Relaxed surfaces of Nb2AsO7SnF (Pc)

Miller indices refer to the conventional cell with roughly a = 12.2 Å, b = 4.9 Å, c = 5.5 Å, beta = 91.6°. A slab's termination, or an adsorbate's site, needn't be the most stable one. Unless it was free, the lattice is the bulk crystal's, which may come from another functional.

A (100) slab (2 As, 2 F, 4 Nb, 14 O and 2 Sn atoms), relaxed in r2SCAN+rVV10 with the first 12 atoms held:
24
Lattice="4.8634 0 0 0 5.4928 0 0 0 25.448" pbc="T T F"
O 0.214 2.166 10.929
O 4.649 4.912 10.929
Nb 1.271 0.726 11.388
Nb 3.592 3.472 11.388
O 2.752 1.674 12.265
O 2.112 4.421 12.265
O 0.302 0.572 13.303
O 4.561 3.318 13.303
Nb 3.69 1.536 14.158
Nb 1.173 4.282 14.158
O 2.629 0.119 14.624
O 2.235 2.865 14.624
F 2.037 2.072 7.399
F 2.826 4.818 7.399
Sn 3.56 1.129 8.47
Sn 1.303 3.876 8.47
O 2.073 0.282 9.747
O 2.791 3.029 9.747
O 4.542 1.846 15.805
O 0.322 4.592 15.805
As 0.777 1.674 17.221
As 4.086 4.421 17.221
O 4.661 0.402 18.055
O 0.202 3.148 18.055

A (010) slab (6 As, 6 F, 12 Nb, 42 O and 6 Sn atoms), relaxed in r2SCAN+rVV10 with the first 32 atoms held:
72
Lattice="5.4928 0 0 -0.2521 12.2273 0 0 0 28.9759" pbc="T T F"
F 2.065 6.844 11.693
O 0.296 9.204 11.69
O 4.421 11.719 11.736
O 3.118 1.85 11.859
O 0.371 1.85 12.253
F 4.811 6.844 12.42
O 3.042 9.204 12.422
O 1.674 11.719 12.376
Sn 1.128 7.936 13.229
Nb 3.472 10.842 13.217
Nb 1.788 1.384 13.315
As 4.661 4.422 13.69
O 2.104 3.049 14.148
O 3.57 0.529 14.185
O 0.644 5.284 14.294
O 4.912 10.383 14.274
O 3.39 5.284 14.682
O 2.166 10.383 14.702
O 0.824 0.529 14.79
O 4.85 3.049 14.828
As 1.914 4.422 15.286
Nb 4.534 1.384 15.661
Sn 3.874 7.936 15.747
Nb 0.726 10.842 15.759
F 2.065 6.844 16.556
O 0.296 9.204 16.554
O 4.421 11.719 16.6
O 3.118 1.85 16.722
O 0.371 1.85 17.117
O 1.674 11.719 17.24
F 4.811 6.844 17.283
O 3.042 9.204 17.285
F 4.643 6.745 7.232
O 0.283 1.566 7.405
O 3.333 9.349 7.432
O 2.243 12.017 7.4
Sn 2.779 7.354 7.528
Nb 1.664 1.255 8.387
Nb 3.297 10.851 8.497
As 4.836 4.382 8.603
O 2.26 3.059 8.822
O 0.759 5.293 9.238
O 5 10.546 9.341
O 3.695 0.55 9.416
O 3.466 5.344 9.396
O 4.906 3.161 9.94
O 2.164 10.297 9.863
O 0.885 0.596 10.002
As 2.072 4.348 10.052
Nb 4.549 1.497 10.776
Sn 3.854 7.935 10.917
Nb 0.613 10.868 10.903
Sn 1.108 7.935 18.059
Nb 3.359 10.868 18.072
Nb 1.802 1.497 18.2
As 4.818 4.348 18.924
O 3.632 0.596 18.974
O 2.16 3.161 19.035
O 4.911 10.297 19.113
O 0.948 0.55 19.56
O 0.72 5.344 19.579
O 2.254 10.546 19.635
O 3.505 5.293 19.738
O 5.006 3.059 20.154
As 2.089 4.382 20.373
Nb 0.55 10.851 20.478
Nb 4.41 1.255 20.589
Sn 0.032 7.354 21.447
O 0.586 9.349 21.544
O 3.029 1.566 21.571
O 4.99 12.017 21.576
F 1.897 6.745 21.744

A (11-1) slab (6 As, 6 F, 12 Nb, 42 O and 6 Sn atoms), relaxed in r2SCAN+rVV10 with the first 28 atoms held:
72
Lattice="7.3364 0 0 -3.4127 12.7113 0 0 0 25.0291" pbc="T T F"
O 4.529 1.715 10.634
As 5.017 5.759 10.622
O -0.815 6.732 10.893
F 4.288 8.376 10.971
O 2.099 0.789 11.172
As 0.794 5.93 11.224
Sn -1.158 9.588 11.244
Sn 2.567 9.571 11.181
O -2.801 10.972 11.475
O 2.648 3.38 11.66
Nb 0.407 0.077 11.873
O -0.35 2.089 11.95
Nb 4.002 0.1 11.953
O 2.368 12.414 12.236
O 1.499 7.15 12.364
O 0.182 4.877 12.54
O -0.259 11.32 12.699
O 4.965 3.797 13.127
F -1.475 9.022 13.246
O 3.731 1.418 13.385
Nb -0.607 3.388 13.393
Nb 3.005 3.406 13.455
O 0.785 0.112 13.679
O 2.689 5.235 13.801
O 1.305 2.711 14.137
As 1.793 6.754 14.125
O 3.298 7.727 14.395
F 1.064 9.371 14.474
O 1.376 11.975 7.46
F -0.351 7.419 7.628
Sn 1.7 8.081 7.579
O 2.283 6.115 7.664
O -2.487 12.072 7.677
As 3.751 5.22 7.769
Sn -2.064 8.626 7.823
O 5.991 1.655 8.211
O -0.728 10.085 8.163
Nb -0.246 11.941 8.364
Nb 3.189 12.195 8.397
O 2.792 1.111 8.512
O 3.291 3.969 8.969
O 4.654 6.358 8.951
O 3.046 10.54 9.203
O 0.814 2.802 9.632
F 1.719 8.098 9.653
Nb 2.587 2.445 9.87
Nb 6.212 2.368 9.864
O 6.946 0.385 10.035
O 5.839 4.247 10.062
O 0.368 11.788 10.087
O 6.17 1.818 14.704
As 4.814 6.706 14.709
Sn -0.663 10.495 14.668
O -0.412 4.433 15.231
O 3.771 3.189 15.303
O 1.312 11.991 15.404
Nb 0.73 1.073 15.463
Nb 4.454 1.168 15.513
O 2.552 0.771 15.75
O -1.6 7.834 15.77
Sn 2.762 10.608 15.883
O 4.238 5.703 16.119
O 3.839 12.378 16.3
O 0.496 2.438 16.828
Nb 0.166 4.303 16.945
Nb 4.038 4.004 16.967
O 4.613 1.966 17.171
O 0.323 6.296 17.155
F 0.195 8.909 17.23
As -0.89 7.518 17.41
O 2.322 4.244 17.555
O 5.847 4.274 17.84

A (210) slab (6 As, 6 F, 12 Nb, 42 O and 6 Sn atoms), relaxed in r2SCAN+rVV10 with the first 37 atoms held:
72
Lattice="5.4928 0 0 -0.2521 15.6242 0 0 0 29.3328" pbc="T T F"
O 4.421 4.829 12.225
O 1.852 9.14 12.521
O 1.674 4.43 12.726
Nb 4.282 6.894 12.669
Nb 3.472 3.221 12.838
As 4.409 10.499 13.018
F 1.813 13.637 12.962
Sn 3.622 14.996 13.009
O 4.598 8.716 13.054
O 4.912 2.203 13.379
F 4.559 13.185 13.531
O 2.166 1.937 13.714
O 2.865 6.598 13.79
O 0.391 10.798 14.027
O 0.119 6.353 14.098
As 1.662 9.505 14.266
O 3.138 10.556 14.331
O 0.044 15.486 14.429
Nb 1.536 5.327 14.639
Nb 0.726 1.638 14.827
O 3.318 4.116 14.788
Sn 0.875 13.536 14.844
O 2.79 15.03 15.002
O 0.572 3.739 15.261
O 4.421 1.801 16.031
O 1.852 6.112 16.327
O 1.674 1.402 16.532
Nb 4.282 3.867 16.475
Nb 3.472 0.193 16.644
As 4.409 7.471 16.824
F 1.813 10.61 16.768
Sn 3.622 11.968 16.815
O 4.598 5.688 16.86
O 4.66 14.8 17.185
F 4.559 10.157 17.337
O 1.914 14.533 17.52
O 2.865 3.57 17.596
O 3.539 6.121 7.376
Nb 3.241 6.251 9.048
F 2.007 1.201 9.077
O 2.064 7.807 9.09
Sn 3.862 2.447 9.188
O 4.908 5.297 9.636
O 2.118 4.823 9.726
F 4.762 0.601 9.757
O 0.053 9.327 10.355
O 0.244 2.864 10.65
Nb 1.37 8.308 10.803
Sn 1.1 0.973 10.914
Nb 0.64 4.69 10.897
O 3.444 7.171 11.048
O 3.036 2.427 11.208
O 0.596 6.711 11.512
O 0.408 7.841 17.836
O 0.088 3.403 17.993
As 1.694 6.5 18.03
O 3.14 7.572 18.132
Nb 1.434 2.292 18.405
O 0.208 12.447 18.393
O 3.264 1.075 18.547
Sn 0.788 10.342 18.582
Nb 0.512 14.332 18.706
O 0.401 0.731 18.937
Nb 3.738 0.1 20.076
O 4.604 14.268 20.153
O 1.882 14.774 20.182
O 1.695 2.721 20.278
As 4.178 3.286 21.297
O 4.11 1.414 21.376
As 1.497 2.375 22.043
O 0.104 3.459 22.37
O 2.86 3.472 22.495
